Relaxed structures: amorphous Ge29Si21Ga8Te42

A learned potential made each cell by melting and quenching, and DFT then relaxed it at 0 K.

A cell of the glass, with its volume free (8 Ga, 29 Ge, 21 Si and 42 Te atoms), relaxed in r2SCAN+rVV10:
100
Lattice="14.3997 0 0 0 14.3997 0 0 0 14.3997" pbc="T T T"
Te 7.439 2.643 0.039
Ge 13.95 13.239 0.228
Te 7.545 8.901 0.295
Ge 7.099 6.063 0.799
Ge 13.394 10.922 0.923
Te 9.807 13.706 0.879
Te 2.188 4.511 1.216
Ge 9.798 9.617 1.432
Te 13.009 6.921 1.506
Ge 13.869 4.084 1.703
Te 3.587 0.884 1.757
Te 13.844 0.723 2.097
Si 8.911 11.827 2.29
Te 6.377 11.985 2.311
Te 9.27 5.177 2.403
Te 5.306 7.55 2.407
Ge 10.604 7.49 2.622
Ge 2.034 8.066 2.795
Te 2.574 10.799 2.943
Si 3.206 3.007 3.05
Ge 13.244 10.392 3.312
Si 14.083 8.171 3.481
Ge 7.554 8.453 3.787
Te 5.425 3.589 4.064
Si 0.63 11.645 4.264
Si 0.198 13.979 4.277
Te 13.814 3.47 4.379
Si 9.799 12.422 4.381
Te 10.707 0.471 4.454
Ga 4.866 6.082 4.509
Ge 6.507 10.603 4.533
Si 11.536 11.006 4.89
Si 1.822 2.952 4.956
Ga 8.956 5.443 5.058
Ge 10.854 7.142 5.079
Te 2.523 6.936 5.225
Te 2.413 0.402 5.326
Te 6.862 0.164 5.406
Te 13.362 7.18 5.694
Ge 7.893 12.168 5.831
Te 4.274 10.54 5.863
Ge 12.926 -0.001 6.013
Te 6.96 6.947 5.986
Te 9.948 9.395 6.018
Si 9.033 0.938 6.407
Si 12.6 12.088 6.669
Te 8.805 3.423 6.818
Ge 2.603 4.377 6.822
Te 0.609 11.244 6.798
Ge 11.751 3.968 7.197
Si 12.276 1.618 7.808
Ga 2.479 0.121 8.049
Te 0.168 4.78 8.089
Ge 5.447 10.756 8.198
Ge 7.598 12.019 8.234
Ge 10.398 0.169 8.35
Te 3.911 2.371 8.254
Te 4.336 6.688 8.692
Ge 11.398 12.265 8.738
Ge 6.653 14.314 8.861
Te 9.186 8.516 9.198
Te 4.273 12.946 9.302
Si 9.43 11.041 9.419
Te 0.531 8.428 9.697
Te 11.121 4.588 9.827
Ge 4.828 8.985 9.857
Ge 13.336 1.739 10.005
Te 0.754 14.187 10.098
Te 6.888 3.941 10.166
Si 0.42 3.608 10.34
Si 9.693 0.883 10.529
Ga 2.797 3.328 10.455
Ga 13.182 12.319 10.494
Si 9.274 3.145 10.687
Ge 7.075 8.543 10.712
Si 3.403 5.675 10.785
Ge 13.966 10.154 11.349
Ge 3.212 10.199 11.388
Te 7.665 14.078 11.498
Ge 7.231 6.23 11.552
Ga 1.485 6.899 11.576
Si 11.745 1.059 11.732
Ga 9.028 11.721 11.685
Te 11.826 8.829 12.208
Te 3.744 1.662 12.271
Te 14.243 5.005 12.4
Si 7.38 10.145 12.462
Ga 5.733 3.27 12.615
Ge 12.529 13.416 12.6
Te 5.256 11.422 12.703
Te 4.963 5.826 12.941
Si 9.315 3.508 12.998
Te 9.393 6.045 13.035
Si 10.599 12.278 13.35
Te 2.521 8.458 13.519
Ge 0.725 10.362 13.581
Te 11.491 2.559 13.78
Te 1.952 12.697 13.761
Si 11.403 10.294 14.196
Ge 1.858 1.985 14.364

A cell of the glass, with its volume free (8 Ga, 29 Ge, 21 Si and 42 Te atoms), relaxed in r2SCAN+rVV10:
100
Lattice="14.3007 0 0 0 14.3007 0 0 0 14.3007" pbc="T T T"
Si 2.948 10.007 0.261
Te 11.688 0.391 0.59
Ge 13.455 6.059 0.708
Te 4.919 6.749 0.811
Si 1.06 8.833 0.939
Te 12.883 3.567 1.009
Ga 7.183 8.149 1.03
Te 3.138 3.424 1.106
Ge 1.442 6.503 1.511
Te 7.436 3.124 1.606
Te 10.608 9.441 1.642
Ge 2.241 1.124 1.947
Ga 5.479 13.051 1.857
Si 4.017 11.062 2.045
Ge 12.515 11.354 2.047
Te 8.031 13.135 2.471
Si 0.209 10.152 2.683
Ge 5.14 3.133 2.761
Te 10.576 5.826 2.845
Te 1.842 12.091 3.016
Ge 7.267 9.034 3.404
Te 4.304 0.626 3.598
Ge 12.496 3.898 3.66
Ga 8.609 4.106 3.735
Ge 0.391 5.386 3.748
Te 0.343 1.362 3.84
Te 4.569 9.227 3.789
Te 11.772 12.999 3.938
Si 8.09 11.21 4.082
Te 4.881 5.254 4.362
Si 14.095 9.246 4.818
Ga 10.39 11.018 4.933
Te 9.996 2.229 5.031
Te 1.734 3.455 4.983
Si 10.445 7.251 4.951
Si 7.246 5.491 5.232
Si 8.121 7.677 5.228
Te 1.214 7.235 5.432
Si 11.819 9.099 5.379
Ge 3.678 11.144 5.676
Te 6.521 12.14 5.938
Te 0.599 11.103 6.356
Te 6.38 2.247 6.54
Te 11.488 5.695 6.717
Te 12.928 0.455 6.966
Si 9.884 3.725 7.085
Si 7.611 4.367 7.246
Ge 7.98 8.747 7.399
Te 3.921 9.446 7.74
Te 9.777 10.807 7.653
Te 2.703 0.859 7.828
Ge 11.905 9.229 7.827
Si 6.237 10.327 7.767
Ge 4.539 2.819 8.306
Te 3.888 5.35 8.327
Te 8.547 14.277 8.361
Si 0.285 1.502 8.604
Ga 14.028 10.122 8.722
Ga 11.042 0.857 8.756
Ge 11.005 7.213 8.933
Te 0.364 3.974 8.992
Ge 10.848 3.188 9.217
Te 0.905 7.804 9.195
Ge 8.585 7.445 9.405
Ge 7.499 5.241 9.513
Te 6.546 11.26 10.111
Ge 9.086 12.251 10.148
Ge 7.59 1.354 10.438
Ga 0.123 14.212 10.401
Ge 5.178 1.869 10.508
Si 5.303 5.537 10.45
Si 0.199 11.769 10.493
Ge 3.563 14.212 10.454
Ge 8.862 3.444 10.571
Ge 12.674 3.785 10.843
Ge 12.249 6.276 10.845
Te 4.52 7.912 11.034
Te 11.813 13.948 11.012
Te 2.601 11.132 11.092
Ge 7.665 8.814 11.432
Ga 14.246 7.567 11.591
Te 10.3 9.83 11.676
Te 1.736 1.259 12.092
Te 5.048 3.804 12.256
Ge 10.593 7.245 12.467
Te 8.266 14.073 12.506
Si 10.519 1.003 12.772
Ge 13.907 11.482 12.854
Te 9.956 3.471 12.974
Te 1.081 5.623 13.114
Te 8.265 6.529 13.419
Si 13.933 9.145 13.386
Si 1.925 11.785 13.431
Si 4.593 8.659 13.523
Te 5.085 14.27 13.846
Ge 9.8 11.317 13.934
Te 6.478 10.333 13.963
Ge 2.527 14.02 14.115
Ge 12.053 7.97 14.245
Si 12.072 12.285 14.176

A cell of the glass, with its volume free (8 Ga, 29 Ge, 21 Si and 42 Te atoms), relaxed in r2SCAN+rVV10:
100
Lattice="14.3708 0 0 0 14.3708 0 0 0 14.3708" pbc="T T T"
Si 11.567 1.203 0.046
Ge 12.222 4.796 0.212
Te 5.971 6.992 0.345
Te 1.426 7.461 0.461
Si 10.768 13.413 0.715
Si 0.964 0.656 0.806
Te 0.071 10.909 0.871
Si 3.289 1.082 1.006
Te 4.193 3.475 1.03
Te 8.233 13.534 0.952
Ge 6.824 1.749 1.226
Ge 10.671 3.134 1.245
Te 12.123 7.171 1.223
Ga 3.829 8.153 1.244
Te 4.198 10.849 1.414
Ge 0.568 4.167 2.349
Te 11.538 12.613 2.927
Te 14.366 1.519 3.072
Ge 2.896 4.506 3.077
Te 9.115 5.992 3.127
Ga 8.937 12.358 3.231
Te 4.052 0.006 3.324
Ge 13.42 6.038 3.274
Ge 3.575 6.845 3.324
Te 8.718 9.627 3.272
Si 9.905 3.622 3.509
Ge 5.979 9.231 3.464
Ga 3.198 11.782 3.741
Te 7.892 2.106 3.803
Te 1.101 7.673 4.115
Te 0.572 11.779 4.234
Ga 2.148 1.218 4.721
Ge 5.492 7.191 4.839
Si 7.532 5.953 5.097
Si 2.926 3.413 5.203
Te 7.542 13.184 5.206
Te 12.067 9.268 5.443
Te 4.803 10.6 5.392
Ge 12.151 6.409 5.59
Si 9.477 9.404 5.716
Te 11.074 3.35 5.789
Ge 7.095 3.704 5.815
Te 12.038 14.268 6.122
Te 0.765 3.958 6.39
Ge 0.223 6.535 6.379
Si 4.813 3.505 6.616
Ge 14.135 12.734 6.585
Ge 8.813 11.556 6.741
Ge 8.602 7.321 6.785
Ge 4.151 13.71 7.032
Te 1.517 0.274 7.163
Ge 4.945 7.6 7.205
Ge 8.896 2.884 7.363
Si 10.323 13.221 7.645
Ge 10.639 6.269 7.794
Te 2.54 9.386 7.92
Ge 13.08 9.103 7.985
Te 4.815 1.664 8.304
Ga 6.977 8.386 8.275
Te 4.451 5.302 8.37
Te 8.701 0.563 8.605
Ge 0.647 7.561 8.635
Ge 7.59 10.678 8.644
Ge 13.326 11.465 8.578
Ge 9.579 4.419 9.215
Si 11.249 12.23 9.494
Te 12.875 2.005 9.579
Te 11.097 8.326 9.555
Te 3.993 12.949 9.703
Si 2.523 10.883 10.009
Ge 9.585 10.543 10.131
Ge 6.002 11.249 10.457
Si 0.355 11.563 10.51
Te 6.69 7.694 10.832
Si 10.974 3.108 10.85
Ge 7.944 5.356 10.869
Te 13.53 5.756 10.993
Te 2.232 2.649 11.24
Si 0.094 1.338 11.5
Te 2.718 6.519 11.512
Ga 11.837 13.418 11.489
Te 13.889 9.374 11.552
Te 7.601 12.948 11.668
Te 6.094 3.717 11.881
Si 14.248 13.42 11.908
Te 10.153 1.043 12.238
Si 1.119 4.689 12.249
Si 11.547 4.865 12.307
Te 3.532 10.155 12.291
Ga 5.06 6.036 12.497
Te 9.672 6.509 12.505
Ge 8.699 10.619 12.541
Te 11.138 11.579 13.337
Si 1.177 9.503 13.434
Te 4.697 0.076 13.546
Ge 13.831 1.886 13.756
Ga 3.146 12.364 13.833
Si 0.83 12.97 14.039
Te 8.396 3.541 14.366
Si 0.108 4.109 14.352

A cell of the glass, with its volume free (8 Ga, 29 Ge, 21 Si and 42 Te atoms), relaxed in r2SCAN+rVV10:
100
Lattice="14.4003 0 0 0 14.4003 0 0 0 14.4003" pbc="T T T"
Ge 9.833 12.519 0.05
Te 9.029 2.509 0.218
Ge 2.206 2.612 0.201
Si 2.346 12.073 0.229
Ge 13.351 0.212 0.281
Te 1.301 9.771 0.294
Ga 9.678 7.337 0.384
Te 7.672 9.013 0.718
Te 11.883 8.724 0.855
Si 10.929 3.812 1.269
Ge 4.692 7.815 1.445
Te 7.901 13.673 1.451
Te 4.16 0.638 1.686
Te 12.02 12.754 1.673
Te 0.407 1.547 1.952
Si 7.384 4.87 2.046
Si 9.644 5.599 2.05
Si 3.438 12.703 2.247
Te 5.394 11.138 2.287
Te 11.596 2.148 3.136
Ge 10.182 14.219 3.085
Te 6.347 6.718 3.302
Si 11.266 8.869 3.274
Te 7.204 2.689 3.412
Te 2.702 7.659 3.622
Te 9.382 10.568 3.702
Ga 3.908 9.885 4.032
Te 10.591 6.566 4.211
Te 13.452 9.675 4.316
Te 2.525 12.172 4.635
Te 3.325 1.507 4.921
Ge 10.094 3.451 5.025
Te 6.942 13.461 5.275
Si 5.575 2.704 5.431
Te 13.362 13.709 5.597
Ge 10.637 13.758 5.591
Te 5.88 9.653 5.839
Ga 3.661 6.678 5.969
Te 12.813 3.582 6.098
Ge 10.246 11.331 6.088
Ga 4.866 12.149 6.074
Ge 9.464 1.473 6.417
Si 12.339 10.211 6.507
Si 7.038 1.216 6.564
Te 1.259 5.649 6.555
Ge 4.851 4.577 6.733
Ga 14.114 1.428 7.094
Si 2.149 1.582 7.174
Te 1.369 9.882 7.244
Si 4.726 8.194 7.616
Te 11.758 7.997 7.684
Ge 13.558 11.969 7.704
Ga 2.761 3.802 7.896
Te 8.662 5.89 8.165
Te 8.789 10.885 8.176
Ga 11.932 3.806 8.47
Ge 6.593 4.26 8.452
Ge 1.749 7.213 8.738
Te 4.645 12.354 8.71
Ge 3.42 9.904 8.785
Ge 2.651 14.17 8.789
Te 6.49 1.59 8.992
Te 10 2.228 9.017
Ga 6.604 7.394 9.006
Te 11.511 13.496 9.05
Si 13.551 0.647 9.347
Ge 13.689 7.355 9.441
Ge 0.567 13.098 9.442
Ge 10.901 9.988 9.697
Ge 12.673 5.263 10.197
Te 2.314 4.845 10.354
Te 5.695 5.375 10.646
Te 3.509 1.128 10.868
Te 6.79 9.155 10.893
Si 0.078 4.087 11.19
Ge 11.696 11.979 11.246
Te 3.049 9.109 11.275
Si 14.039 1.796 11.373
Si 9.449 3.485 11.391
Ge 9.37 8.899 11.395
Ge 14.21 12.191 11.595
Te 13.083 8.372 11.787
Te 7.795 12.456 11.811
Si 11.114 5.083 11.986
Ge 0.714 9.966 12.124
Ge 7.772 5.071 12.299
Ge 10.072 13.621 12.3
Si 10.134 1.569 12.538
Si 9.534 6.741 12.473
Ge 1.592 1.122 12.617
Te 5.815 2.215 13.032
Te 4.35 12.124 13.023
Si 12.397 1.798 13.063
Ge 8.892 10.474 13.324
Ge 0.749 13.437 13.481
Te 0.336 4.828 13.656
Si 12.317 4.024 13.784
Te 4.253 5.778 14.117
Ge 5.777 14.134 14.173
Si 6.388 4.49 14.258

A cell of the glass, with its volume free (8 Ga, 29 Ge, 21 Si and 42 Te atoms), relaxed in r2SCAN+rVV10:
100
Lattice="14.3019 0 0 0 14.3019 0 0 0 14.3019" pbc="T T T"
Si 1.636 6.769 0.111
Te 4.729 0.797 0.244
Ga 7.404 6.811 0.749
Te 1.192 0.548 0.802
Ge 7.229 1.935 1.039
Ge 5.214 5.802 1.081
Ge 4.138 9.61 1.227
Te 6.688 10.324 1.206
Te 11.924 5.977 1.446
Si 2.032 2.92 1.459
Si 3.406 7.272 1.599
Ga 14.236 7.23 1.718
Ga 12.948 0.965 1.758
Ga 11.257 9.966 2.04
Te 13.935 9.796 2.126
Te 9.672 3.05 2.211
Te 2.827 11.583 2.334
Ge 6.073 3.804 2.364
Ge 4.646 13.477 2.396
Ge 8.94 13.373 2.531
Si 6.763 12.301 2.79
Ge 3.827 3.036 3.032
Te 14.185 3.1 3.13
Ge 10.811 7.764 3.108
Te 8.218 7.274 3.299
Si 10.761 11.953 3.256
Si 12.3 13.699 3.539
Te 1.904 6.934 3.645
Ge 11.725 4.469 3.746
Si 9.112 1.175 3.757
Te 3.415 0.7 4.205
Ge 7.456 4.747 4.363
Ga 3.143 4.702 4.663
Te 14.297 13.017 4.895
Ge 10.941 0.552 5.118
Te 6.997 1.42 5.114
Te 12.271 6.924 5.147
Te 6.743 11.25 5.071
Te 5.231 6.276 5.284
Ge 0.631 1.761 5.516
Te 10.546 11.027 5.639
Ge 7.506 13.419 6.319
Te 12.381 2.313 6.426
Te 2.542 11.148 6.428
Ge 1.762 4.011 6.578
Ge 12.917 11.66 6.82
Si 9.897 13.567 6.859
Te 1.579 6.614 7.132
Ge 10.329 6.919 7.164
Ge 0.183 9.679 7.289
Te 4.026 3.169 7.816
Ge 5.296 5.563 7.844
Te 7.756 4.93 7.942
Si 11.638 13.191 8.326
Ga 4.135 11.094 8.378
Te 9.472 1.528 8.48
Te 5.989 13.331 8.471
Te 11.741 8.789 8.597
Te 7.796 9.356 8.678
Te 11.468 5.012 8.771
Ge 12.143 1.221 9.058
Te 1.509 14.043 9.132
Si 5.383 9.29 9.338
Si 0.804 6.096 9.44
Te 0.405 3.588 9.626
Ga 7.86 11.794 9.647
Si 12.899 6.833 9.696
Ge 4.706 7.034 9.798
Te 14.244 10.574 9.96
Ge 2.341 11.727 10.096
Ge 2.893 3.129 10.299
Te 10.396 12.156 10.32
Ge 8.219 4.8 10.575
Si 2.595 6.602 10.895
Ge 8.859 0.664 11.029
Te 6.679 2.502 11.077
Ge 2.54 0.908 11.197
Si 6.367 6.257 11.404
Ge 5.535 9.831 11.683
Te 10.557 2.486 12.145
Si 3.213 4.667 12.11
Te 12.473 7.217 12.128
Te 6.576 12.209 12.064
Si 14.093 9.164 12.223
Te 13.114 13.908 12.164
Ga 4.304 13.746 12.314
Si 1.867 8.118 12.505
Te 7.492 8.268 12.577
Si 0.567 1.293 12.709
Te 2.335 11.994 12.842
Si 5.272 5.061 13.109
Ge 3.572 9.697 13.125
Te 13.745 3.589 13.233
Si 6.963 3.447 13.445
Te 8.956 5.127 13.711
Si 1.711 4.438 13.933
Te 10.734 9.735 13.865
Ge 13.208 10.885 13.904
Ge 11.462 0.846 13.989
Te 9.43 13.525 14.264

A cell of the glass, with its volume free (8 Ga, 29 Ge, 21 Si and 42 Te atoms), relaxed in r2SCAN+rVV10:
100
Lattice="14.4037 0 0 0 14.4037 0 0 0 14.4037" pbc="T T T"
Te 14.28 10.241 0.042
Ge 7.99 0.642 0.127
Te 2.213 5.464 0.143
Ga 11.758 10.881 0.081
Te 12.417 6.539 0.208
Te 5.281 11.833 0.341
Ge 5.61 0.059 0.42
Te 6.238 3.965 0.456
Si 4.582 5.877 0.799
Te 1.613 13.591 1.007
Te 10.608 3.38 1.157
Ge 2.573 9.576 1.25
Ge 7.647 10.711 1.192
Te 0.103 2.81 1.718
Ge 1.643 7.319 2.013
Ge 3.852 14.19 2.149
Ge 9.127 1.422 2.202
Te 10.516 10.28 2.29
Ge 13.561 7.418 2.399
Te 5.111 8.833 2.373
Te 8.816 6.614 2.505
Ge 12.69 13.218 2.602
Si 6.99 4.825 2.713
Ge 0.222 0.429 2.893
Si 12.431 3.475 2.977
Te 3.853 2.193 3.349
Ge 4.953 6.221 3.377
Si 12.556 9.398 3.494
Ge 7.804 2.819 3.72
Ge 13.031 5.553 3.954
Si 4.287 12.737 4.024
Te 10.579 14.319 3.979
Ge 2.65 6.708 4.214
Ge 13.813 11.456 4.247
Te 6.744 13.391 4.157
Ga 4.125 10.341 4.271
Si 6.05 1.419 4.535
Te 1.475 9.593 4.457
Ga 1.788 1.057 4.724
Ga 11.446 2.314 4.831
Si 8.335 7.129 4.941
Ge 0.834 5.224 5.053
Si 6.035 7.291 5.327
Si 9.31 3.175 5.518
Si 11.569 8.549 5.453
Te 9.191 9.349 5.772
Ge 11.644 6.205 5.898
Te 2.896 13.489 5.979
Ge 0.962 2.983 6.056
Si 9.389 5.446 6.191
Te 5.362 9.474 6.397
Si 0.783 8.887 6.861
Te 12.728 11.922 6.925
Te 5.854 1.749 6.995
Te 12.948 2.08 7.029
Si 0.74 6.546 7.081
Si 12.92 9.42 7.136
Si 8.398 1.864 7.255
Te 5.734 5.576 7.27
Te 2.773 3.455 7.9
Si 12.985 6.043 7.876
Te 9.186 14.011 8.001
Si 8.129 5.388 8.204
Te 2.129 10.26 8.449
Ge 2.399 5.945 8.714
Ga 0.317 12.194 8.714
Te 1.275 0.24 8.777
Si 8.529 3.269 9.088
Ge 12.738 3.915 9.066
Ge 4.554 7.402 9.058
Te 12.18 8.09 9.258
Te 5.056 12.974 9.256
Te 7.797 9.187 9.442
Ga 7.31 14.083 9.895
Ge 0.557 3.053 10.082
Si 10.571 3.697 10.17
Ge 8.073 6.741 10.178
Te 6.871 2.235 10.769
Ge 0.083 8.343 10.919
Te 1.028 5.711 10.991
Te 5.711 5.915 11.183
Te 13.81 12.127 11.171
Si 1.196 13.917 11.2
Ga 3.576 13.348 11.454
Te 10.815 1.59 11.604
Te 10.056 5.762 11.649
Ga 6.863 10.404 11.567
Te 8.621 12.414 11.577
Ge 4.597 11.198 12.237
Te 11.021 9.708 12.293
Te 0.656 1.706 12.493
Te 4.368 1.073 12.827
Te 3.166 8.994 12.92
Ge 8.615 2.644 12.958
Si 13.116 8.417 13.02
Ge 5.307 7.473 13.46
Te 7.672 8.783 13.572
Ge 12.564 1.729 13.896
Ge 8.77 12.743 14.222
Te 11.385 13.52 14.365
